Relaxed surfaces of Pd4Au5 (I4/mmm)

Miller indices refer to the conventional cell with roughly a = 8.7 Å, c = 4.0 Å. A slab's termination, or an adsorbate's site, needn't be the most stable one. Unless it was free, the lattice is the bulk crystal's, which may come from another functional.

A (301) slab (20 Au and 16 Pd atoms), relaxed in r2SCAN:
36
Lattice="8.5206 0 0 4.2015 7.4127 0 0 0 21.303" pbc="T T F"
Au 1.367 0.797 7.147
Au 7.022 0.81 7.139
Au 5.564 3.242 7.136
Au 4.167 5.71 7.139
Au 9.801 5.711 7.115
Pd 4.186 0.781 7.191
Pd 2.744 3.257 7.191
Pd 8.434 3.261 7.195
Pd 6.996 5.729 7.195
Au 2.795 1.629 9.496
Pd 5.638 1.627 9.487
Pd 8.477 1.628 9.479
Pd 4.196 4.103 9.487
Au 7.019 4.09 9.468
Au 9.894 4.071 9.502
Pd 5.596 6.572 9.479
Au 8.42 6.6 9.502
Au 11.292 6.579 9.513
Au 0.006 0.003 11.807
Pd 2.845 0.004 11.824
Pd 5.683 0.005 11.816
Au 7.103 2.445 11.801
Pd 1.406 2.473 11.824
Au 4.231 2.465 11.79
Pd 2.807 4.942 11.816
Au 5.629 4.974 11.801
Au 8.504 4.955 11.835
Pd 7.135 0.851 14.112
Pd 8.527 3.316 14.108
Pd 4.259 5.788 14.112
Pd 7.089 5.784 14.108
Au 1.434 0.835 14.156
Au 4.299 0.822 14.164
Au 2.836 3.335 14.164
Au 5.722 3.334 14.188
Au 9.959 5.803 14.167

A (301) slab with H added as an adsorbate (20 Au, 1 H and 16 Pd atoms), relaxed in r2SCAN with the first 18 atoms held:
37
Lattice="8.5206 0 0 4.2015 7.4127 0 0 0 21.303" pbc="T T F"
Au 1.367 0.797 5.897
Pd 4.186 0.781 5.941
Au 7.022 0.81 5.889
Au 5.564 3.242 5.886
Pd 2.744 3.257 5.941
Pd 8.434 3.261 5.945
Au 4.167 5.71 5.889
Pd 6.996 5.729 5.945
Au 9.801 5.711 5.865
Au 2.795 1.629 8.246
Pd 5.638 1.627 8.237
Pd 8.477 1.628 8.229
Pd 4.196 4.103 8.237
Au 7.019 4.09 8.218
Pd 5.596 6.572 8.229
Au 9.894 4.071 8.252
Au 8.42 6.6 8.252
Au 11.292 6.579 8.263
Au 4.235 2.461 10.543
Au 0.011 0.001 10.567
Pd 2.845 0.006 10.6
Pd 5.682 0.001 10.587
Au 7.107 2.443 10.564
Pd 1.409 2.468 10.591
Pd 2.805 4.941 10.579
Au 5.634 4.968 10.559
Au 8.511 4.957 10.602
Au 1.47 0.807 12.948
Au 4.304 0.817 12.941
Pd 7.126 0.844 12.899
Au 2.857 3.334 12.928
Pd 8.538 3.334 12.909
Pd 4.271 5.77 12.875
Pd 7.1 5.779 12.884
Au 9.97 5.798 12.946
Au 5.72 3.337 12.974
H 8.433 1.742 13.663

A (301) slab with H added as an adsorbate (20 Au, 1 H and 16 Pd atoms), relaxed in r2SCAN with the first 18 atoms held:
37
Lattice="8.5206 0 0 4.2015 7.4127 0 0 0 21.303" pbc="T T F"
Au 1.367 0.797 5.897
Pd 4.186 0.781 5.941
Au 7.022 0.81 5.889
Au 5.564 3.242 5.886
Pd 2.744 3.257 5.941
Pd 8.434 3.261 5.945
Au 4.167 5.71 5.889
Pd 6.996 5.729 5.945
Au 9.801 5.711 5.865
Au 2.795 1.629 8.246
Pd 5.638 1.627 8.237
Pd 8.477 1.628 8.229
Pd 4.196 4.103 8.237
Au 7.019 4.09 8.218
Pd 5.596 6.572 8.229
Au 9.894 4.071 8.252
Au 8.42 6.6 8.252
Au 11.292 6.579 8.263
Au 4.229 2.465 10.549
Au 0.002 0 10.57
Pd 2.842 0.002 10.591
Au 7.091 2.443 10.566
Pd 1.403 2.466 10.584
Pd 11.317 4.939 10.584
Au 5.623 4.97 10.56
Au 8.503 4.953 10.599
Pd 9.88 7.412 10.581
Au 1.426 0.833 12.924
Au 4.3 0.816 12.932
Pd 7.129 0.848 12.879
Au 2.824 3.317 12.933
Pd 8.538 3.303 12.874
Pd 4.251 5.761 12.914
Pd 7.099 5.767 12.916
Au 9.956 5.798 12.942
Au 5.729 3.285 13.025
H 5.677 5.123 13.724
